Relaxed surfaces of Y8C3 (R-3m)

Miller indices refer to the conventional cell with roughly a = 7.2 Å, c = 18.2 Å. A slab's termination, or an adsorbate's site, needn't be the most stable one. Unless it was free, the lattice is the bulk crystal's, which may come from another functional.

A (0001) slab (6 C and 16 Y atoms, net moment 3.1 μB), relaxed in r2SCAN+D4:
22
Lattice="7.2346 0 0 -3.6173 6.2653 0 0 0 24.0962" pbc="T T F"
Y 0 0 7.67
Y 3.617 0.075 7.67
Y 1.874 3.095 7.67
Y 5.361 3.095 7.67
C 1.825 1.054 9.013
C 5.409 1.054 9.013
C 3.617 4.158 9.013
Y 0 2.011 10.385
Y 3.617 2.088 10.408
Y -1.876 5.26 10.385
Y 1.876 5.26 10.385
Y 1.741 1.005 13.711
Y 5.493 1.005 13.711
Y 0 4.177 13.688
Y 3.617 4.255 13.711
C 0 2.108 15.083
C -1.792 5.211 15.083
C 1.792 5.211 15.083
Y 0 0 16.426
Y -1.743 3.17 16.426
Y 1.743 3.17 16.426
Y 0 6.19 16.426

A (01-12) slab (6 C and 16 Y atoms, net moment 4 μB), relaxed in r2SCAN+D4 with the first 11 atoms held:
22
Lattice="7.2346 0 0 0 7.361 0 0 0 23.2393" pbc="T T F"
C 1.809 5.583 10.346
C 5.426 5.583 10.346
Y 0 7.256 10.325
Y 3.617 7.302 10.263
Y 0 3.865 10.43
Y 3.617 3.911 10.368
Y 1.741 5.545 12.809
Y 5.493 5.545 12.809
C 0 3.806 12.926
Y 1.741 2.067 13.043
Y 5.493 2.067 13.043
Y 1.92 1.706 7.743
Y 5.315 1.706 7.743
C 3.617 0.101 7.846
Y 1.895 5.625 7.945
Y 5.339 5.625 7.945
Y 0 3.758 15.338
C 1.856 1.938 15.384
C 5.379 1.938 15.384
Y 3.617 0.296 15.52
Y 0 0.424 15.623
Y 3.617 3.573 15.62

A (02-21) slab (12 C and 32 Y atoms, net moment 12.3 μB), relaxed in r2SCAN+D4:
44
Lattice="7.2346 0 0 -3.6173 12.301 0 0 0 26.2325" pbc="T T F"
Y 1.983 1.605 7.71
Y 5.252 1.605 7.71
Y 0 7.629 7.842
Y 3.617 7.783 7.938
C 3.617 0.234 8.526
C -1.828 6.37 8.694
C 1.828 6.37 8.694
Y 3.617 4.733 9.054
Y -1.724 10.874 9.247
Y 1.724 10.874 9.247
Y 0 4.702 9.359
Y 0 1.047 10.749
Y 3.617 1.107 10.786
Y -1.742 7.22 10.872
Y 1.742 7.22 10.872
C -1.803 11.826 11.547
C 1.803 11.826 11.547
C 0 5.618 11.649
Y 0 10.311 12.167
Y 3.617 10.294 12.222
Y 1.734 4.077 12.432
Y 5.501 4.077 12.432
Y 1.734 0.478 13.8
Y 5.501 0.478 13.8
Y 0 6.562 14.011
Y 3.617 6.545 14.065
C 3.617 11.238 14.583
C 1.814 5.03 14.685
C 5.42 5.03 14.685
Y 3.617 3.447 15.447
Y -1.875 9.636 15.361
Y 1.875 9.636 15.361
Y 0 3.508 15.483
Y 3.617 12.154 16.874
Y 1.893 5.981 16.985
Y 5.341 5.981 16.985
Y 0 12.123 17.178
C -1.789 10.486 17.539
C 1.789 10.486 17.539
C 3.617 4.321 17.706
Y 0 9.073 18.294
Y 3.617 9.227 18.39
Y 1.983 2.95 18.522
Y 5.252 2.95 18.522

A (10-11) slab (12 C and 32 Y atoms, net moment 17.1 μB), relaxed in r2SCAN+D4 with the first 18 atoms held:
44
Lattice="7.361 0 0 -0.2507 12.6016 0 0 0 27.1471" pbc="T T F"
Y 1.816 3.129 11.971
Y 3.614 6.268 12.045
Y 5.372 9.429 11.971
Y -0.192 12.568 12.045
Y 3.45 0.053 12.105
Y 5.294 3.32 12.105
Y 7.006 6.354 12.105
Y 1.488 9.621 12.105
C 5.333 5.298 13.574
C 1.527 11.599 13.574
Y 1.816 0.975 15.042
Y 3.66 4.242 15.042
Y 5.372 7.276 15.042
Y -0.146 10.543 15.042
Y 7.051 4.328 15.103
Y 3.245 10.629 15.103
Y 5.294 1.166 15.177
Y 1.488 7.467 15.177
C 1.67 3.198 8.284
Y 0.021 2.057 9.135
Y 3.434 2.199 9.186
Y 1.801 5.197 9.152
Y 3.651 8.362 9.197
Y 5.395 11.471 9.206
Y 5.294 5.295 9.292
Y 7.065 8.486 9.27
Y 1.492 11.648 9.255
C 5.323 7.376 10.56
C 7.124 10.541 10.563
C 1.777 0.995 10.671
C 3.583 4.252 10.676
C 3.527 0.043 16.471
C 5.334 3.299 16.476
C 7.096 6.355 16.584
C 1.536 9.521 16.587
Y 5.367 5.248 17.892
Y 1.464 5.425 17.942
Y 7.156 8.411 17.878
Y 3.209 8.534 17.95
Y 1.566 11.602 17.855
Y 3.676 2.095 17.961
Y 7.089 2.238 18.012
Y 5.059 11.699 17.995
C 5.44 1.097 18.863

A (10-17) slab (15 C and 40 Y atoms, net moment 21 μB), relaxed in r2SCAN+D4 with the first 20 atoms held:
55
Lattice="7.2346 0 0 -3.6173 15.8258 0 0 0 28.2247" pbc="T T F"
Y -1.876 8.979 12.189
Y 1.876 8.979 12.189
Y 3.617 0.916 12.449
Y 0 0.987 12.481
C 0 14.289 12.913
Y 3.617 11.765 13.344
Y 0 11.836 13.376
Y 1.741 3.773 13.636
Y 5.493 3.773 13.636
C 1.809 1.357 14.112
C 5.426 1.357 14.112
Y -1.741 14.766 14.589
Y 1.741 14.766 14.589
Y 0 6.704 14.849
Y 3.617 6.774 14.88
C 0 4.251 15.312
Y 3.617 1.727 15.744
Y 0 1.798 15.776
Y -1.876 9.561 16.036
Y 1.876 9.561 16.036
Y 0 5.122 7.703
Y 3.617 5.139 7.797
C 0 3.097 8.501
Y 1.88 7.955 8.856
Y 5.355 7.955 8.856
C 1.886 5.605 9.271
C 5.348 5.605 9.271
Y 1.795 2.978 9.734
Y 5.44 2.978 9.734
Y 3.617 10.939 10.093
Y 0 11.049 10.088
C 3.617 8.465 10.459
Y 0 5.771 10.898
Y 3.617 6.021 11.031
Y -1.705 13.826 11.207
Y 1.705 13.826 11.207
C -1.798 11.402 11.684
C 1.798 11.402 11.684
C 1.813 7.146 16.567
C 5.421 7.146 16.567
Y 1.691 4.714 17.01
Y 5.543 4.714 17.01
Y 3.617 12.534 17.2
Y 0 12.636 17.221
C 3.617 10.038 17.716
Y 0 7.491 18.132
Y 3.617 7.624 18.163
Y -1.808 15.369 18.382
Y 1.808 15.369 18.382
C -1.808 12.993 18.869
C 1.808 12.993 18.869
Y -1.897 10.614 19.395
Y 1.897 10.614 19.395
Y 0 13.377 20.442
Y 3.617 13.379 20.443

A (01-15) slab (12 C and 32 Y atoms, net moment 14.2 μB), relaxed in r2SCAN+D4 with the first 17 atoms held:
44
Lattice="7.2346 0 0 3.6173 12.0739 0 0 0 27.6412" pbc="T T F"
Y 5.359 10.75 12.07
Y 9.11 10.75 12.07
Y 7.235 4.829 12.347
Y 3.617 4.898 12.309
C 5.426 6.419 13.005
C 9.043 6.419 13.005
Y 7.235 7.941 13.701
Y 3.617 8.009 13.664
Y 1.741 2.088 13.941
Y 5.493 2.088 13.941
C 7.235 3.71 14.578
Y 1.741 5.332 15.215
Y 5.493 5.332 15.215
Y 7.235 11.485 15.492
Y 3.617 11.553 15.455
C 1.809 1 16.15
C 5.426 1 16.15
Y 1.934 0.967 7.788
Y 5.301 0.967 7.788
C 3.617 2.574 8.518
Y 1.944 4.097 9.069
Y 5.291 4.097 9.069
Y 7.235 10.427 9.092
Y 3.617 10.323 9.184
C 5.425 11.881 9.873
C 9.044 11.881 9.873
Y 7.235 1.341 10.609
Y 3.617 1.388 10.662
Y 5.352 7.496 10.819
Y 9.117 7.496 10.819
C 3.617 9.157 11.397
Y 7.235 2.614 16.781
Y 3.617 2.505 16.85
Y 5.495 8.704 16.973
Y 8.974 8.704 16.973
C 7.235 10.323 17.705
Y 5.532 11.967 18.361
Y 8.937 11.967 18.361
Y 3.617 6.036 18.506
Y 7.235 6.081 18.649
C 5.394 7.586 19.056
C 9.075 7.586 19.056
Y 7.235 9.166 19.787
Y 3.617 8.967 19.889

A (10-14) slab (18 C and 48 Y atoms, net moment 19.4 μB), relaxed in r2SCAN+D4:
66
Lattice="10.321 0 0 0 14.4692 0 0 0 26.3383" pbc="T T F"
Y 2.474 3.609 7.818
Y 2.55 7.258 7.862
Y 2.513 10.853 7.87
Y 2.545 14.444 7.88
C 0.324 3.606 8.135
Y 10.309 1.795 9.333
Y 10.308 5.431 9.309
Y 0.091 9.057 9.408
Y 0.093 12.637 9.425
Y 5.002 1.643 9.528
C 2.57 1.747 9.486
C 2.569 5.48 9.467
Y 5.005 5.583 9.511
Y 5.007 8.963 9.52
C 2.514 9.051 9.485
C 2.517 12.648 9.5
Y 5.005 12.738 9.539
Y 2.4 3.62 11.056
Y 2.575 7.244 11.191
Y 2.468 10.846 11.177
Y 2.568 14.453 11.218
C 5.076 7.244 11.262
C 5.064 14.457 11.283
Y 7.668 3.609 11.485
Y 7.604 7.242 11.477
Y 7.671 10.86 11.505
Y 7.605 14.459 11.499
Y 5.147 5.482 13.019
Y 5.157 8.985 13.04
Y 5.151 1.735 13.05
Y 5.159 12.733 13.074
C 7.607 1.809 13.169
C 7.603 5.428 13.158
C 7.607 9.043 13.169
C 7.611 12.659 13.18
Y 10.063 1.882 13.288
Y 10.054 5.353 13.264
Y 10.057 9.101 13.298
Y 10.067 12.604 13.32
Y 7.608 3.627 14.84
Y 7.542 7.227 14.833
Y 7.546 0.008 14.853
Y 7.609 10.844 14.861
Y 2.324 3.633 15.121
C 10.15 3.629 15.055
Y 2.317 10.842 15.147
C 10.137 10.842 15.076
Y 2.424 7.241 15.161
Y 2.493 14.466 15.282
Y 10.211 1.974 16.81
Y 10.209 5.349 16.799
C 2.375 5.439 16.839
Y 10.207 9.123 16.819
Y 10.208 12.504 16.828
C 2.322 1.87 16.852
Y 4.8 5.449 16.914
C 2.378 9.035 16.853
Y 4.801 9.029 16.931
C 2.323 12.606 16.872
Y 4.905 1.822 17.005
Y 4.905 12.655 17.029
C 4.569 0.011 18.204
Y 2.418 0.008 18.521
Y 2.347 3.642 18.459
Y 2.379 7.234 18.468
Y 2.342 10.829 18.476

A (10-11) slab (6 C and 16 Y atoms, net moment 11.2 μB), relaxed in r2SCAN+D4 with the first 11 atoms held:
22
Lattice="7.2346 0 0 -3.6173 6.4109 0 0 0 25.6784" pbc="T T F"
Y 0 2.373 10.502
Y 3.617 2.397 10.576
Y -1.876 5.308 10.636
Y 1.876 5.308 10.636
C 3.617 4.37 12.105
Y -1.876 3.432 13.574
Y 1.876 3.432 13.574
Y 3.617 6.343 13.634
Y 0 6.366 13.708
C -1.809 5.39 15.067
C 1.809 5.39 15.067
Y 1.794 1.396 7.738
Y 5.441 1.396 7.738
Y 0 4.34 7.807
Y 3.617 4.322 7.79
C -1.8 3.351 9.11
C 1.8 3.351 9.11
Y 3.617 4.451 16.4
Y 0 4.54 16.539
Y 1.832 1.005 16.561
Y 5.402 1.005 16.561
C 3.617 0.159 17.461

A (10-14) slab (9 C and 24 Y atoms, net moment 11 μB), relaxed in r2SCAN+D4 with the first 16 atoms held:
33
Lattice="7.2346 0 0 0 10.321 0 0 0 26.2187" pbc="T T F"
Y 3.617 2.516 11.163
Y 0 2.578 11.21
C 0 5.071 11.329
Y 0 7.565 11.449
Y 3.617 7.626 11.496
Y 1.741 5.146 13.071
Y 5.493 5.146 13.071
C 1.809 7.607 13.169
C 5.426 7.607 13.169
Y 1.876 10.068 13.268
Y 5.359 10.068 13.268
Y 0 7.587 14.842
Y 3.617 7.649 14.889
C 3.617 10.142 15.009
Y 3.617 2.315 15.128
Y 0 2.376 15.176
Y 3.617 2.521 7.84
Y 0 2.479 7.907
C 3.617 0.359 8.103
Y 1.846 10.303 9.33
Y 5.388 10.303 9.33
C 1.737 2.62 9.457
C 5.498 2.62 9.457
Y 1.712 5.01 9.58
Y 5.523 5.01 9.58
Y 1.917 10.227 16.811
Y 5.317 10.227 16.811
C 1.806 2.361 16.854
C 5.428 2.361 16.854
Y 1.803 4.79 16.904
Y 5.432 4.79 16.904
Y 0 2.382 18.469
Y 3.617 2.371 18.47

A (11-29) slab (18 C and 48 Y atoms, net moment 24.3 μB), relaxed in r2SCAN+D4 with the first 29 atoms held:
66
Lattice="12.5307 0 0 -2.0884 12.4299 0 0 0 27.3547" pbc="T T F"
C 6.265 8.867 11.455
Y 1.083 11.17 11.733
Y 7.348 11.053 11.798
Y 2.088 5.042 12.025
Y 8.431 5.043 12.027
C 3.133 7.288 12.337
C 9.398 7.288 12.337
Y 4.177 9.534 12.649
Y 10.365 9.533 12.647
Y 5.182 3.405 12.942
Y 11.448 3.523 12.876
C 0 5.709 13.219
Y 7.348 8.012 13.496
Y 1.083 7.895 13.562
Y 2.166 1.885 13.791
Y 8.354 1.884 13.789
C 3.133 4.13 14.101
C 9.398 4.13 14.101
Y 4.099 6.375 14.411
Y 10.442 6.376 14.413
Y 5.182 0.365 14.64
Y 11.448 0.247 14.706
C 6.265 2.551 14.983
Y 7.348 4.737 15.326
Y 1.083 4.854 15.26
Y 0 11.156 15.553
Y 6.343 11.157 15.555
C 3.133 0.972 15.865
C 9.398 0.972 15.865
Y 0.854 0.593 7.857
Y 2.047 11.45 8.574
Y 8.409 11.472 8.644
C 11.458 1.292 9.05
C 4.962 0.926 9.252
Y -0.179 3.437 9.329
Y -1.137 9.947 9.335
Y 5.183 9.683 9.477
C -0.091 12.088 9.659
Y 9.461 1.945 10.031
Y 3.165 1.957 9.977
Y 2.2 8.176 10.242
Y 8.348 8.236 10.278
C 3.139 10.4 10.548
C 9.38 10.474 10.543
Y 6.248 0.241 10.895
Y -0.03 0.295 11.048
Y 5.152 6.689 11.058
Y -1.074 6.553 11.207
Y 4.174 3.236 16.134
Y 10.31 3.239 16.19
Y 3.086 9.454 16.331
Y 9.369 9.596 16.437
C 10.415 11.758 16.777
Y 7.38 1.724 17.025
Y 1.127 1.509 17.171
Y 6.323 7.987 17.233
Y 0.071 7.986 17.297
C 7.245 10.202 17.492
C 1.081 10.176 17.591
Y 10.408 0.025 17.888
Y 1.999 12.425 17.951
Y 3.309 6.488 18.065
C 4.253 8.614 18.273
Y -0.946 10.913 18.739
Y 5.349 10.667 18.826
Y 2.216 9.286 19.496

A (20-25) slab (15 C and 40 Y atoms, net moment 19.3 μB), relaxed in r2SCAN+D4 with the first 22 atoms held:
55
Lattice="7.2346 0 0 -3.6173 15.9998 0 0 0 28.8512" pbc="T T F"
C 0 4.089 12.397
C -1.809 12.089 12.397
C 1.809 12.089 12.397
Y 0 6.488 13.087
Y 3.617 6.537 13.147
Y -1.741 14.461 13.059
Y 1.741 14.461 13.059
Y 3.617 11.685 14.021
Y 1.741 3.761 14.109
Y 5.493 3.761 14.109
Y 0 11.734 14.081
C 1.809 6.134 14.771
C 5.426 6.134 14.771
C 0 14.133 14.771
Y -1.876 8.506 15.432
Y 1.876 8.506 15.432
Y 3.617 0.533 15.46
Y 0 0.582 15.52
Y 0 5.73 16.394
Y 3.617 5.779 16.454
Y -1.741 13.806 16.482
Y 1.741 13.806 16.482
C 3.617 0.216 8.249
Y 3.617 2.388 8.414
Y 0 2.348 8.489
Y -1.779 15.621 9.38
Y 1.779 15.621 9.38
C 1.735 2.14 10.022
C 5.5 2.14 10.022
C 3.617 10.145 10.544
Y 1.704 4.442 10.681
Y 5.53 4.442 10.681
Y 3.617 12.359 10.705
Y 0 12.406 10.8
Y 3.617 1.605 11.601
Y -1.841 9.599 11.666
Y 1.841 9.599 11.666
Y 0 1.698 11.77
C 1.802 0.209 17.171
C 5.433 0.209 17.171
C 3.617 8.151 17.19
Y 1.813 2.53 17.783
Y 5.422 2.53 17.783
Y 0 10.595 17.848
Y 3.617 10.56 17.809
Y 3.617 15.747 18.742
Y 0 15.761 18.754
Y 1.926 7.814 18.919
Y 5.309 7.814 18.919
C -1.805 10.192 19.509
C 1.805 10.192 19.509
Y -1.797 12.536 20.051
Y 1.797 12.536 20.051
Y 0 9.875 21.078
Y 3.617 9.854 21.08

A (11-23) slab (12 C and 32 Y atoms, net moment 12.7 μB), relaxed in r2SCAN+D4 with the first 16 atoms held:
44
Lattice="7.361 0 0 3.5552 12.0158 0 0 0 28.5781" pbc="T T F"
Y 9.1 11.424 12.252
Y 7.256 5.435 12.367
Y 3.865 5.39 12.462
Y 5.622 11.323 12.463
C 5.583 7.06 13.163
Y 5.545 2.796 13.862
Y 7.302 8.729 13.863
Y 3.911 8.684 13.958
Y 2.067 2.696 14.074
C 3.806 4.319 14.716
C 5.583 10.327 14.716
Y 5.545 5.942 15.358
Y 7.256 11.969 15.473
Y 2.067 5.841 15.569
Y 3.865 11.924 15.568
C 2.028 1.578 16.269
Y 1.73 1.807 7.864
Y 5.734 1.66 7.961
C 7.486 3.265 8.653
Y 1.697 4.871 9.235
Y 3.509 10.979 9.252
Y 5.651 4.746 9.418
Y 7.392 10.937 9.423
C 5.627 0.477 10.006
Y 3.923 2.159 10.81
Y 7.344 2.169 10.857
Y 9.073 8.249 10.87
Y 5.617 8.159 10.966
C 5.579 3.791 11.616
C 7.366 9.774 11.565
Y 3.766 3.245 16.931
Y 5.494 9.284 16.976
Y 7.772 3.165 17.148
Y 9.316 9.309 17.249
C 1.999 4.872 17.687
C 3.833 10.838 17.815
Y 2.05 0.313 18.441
Y 7.665 6.339 18.591
Y 5.901 0.396 18.72
Y 3.578 6.34 18.725
C 9.286 7.917 19.162
Y 3.591 9.67 20.035
Y 7.614 9.41 20.228
C 9.154 10.925 20.303
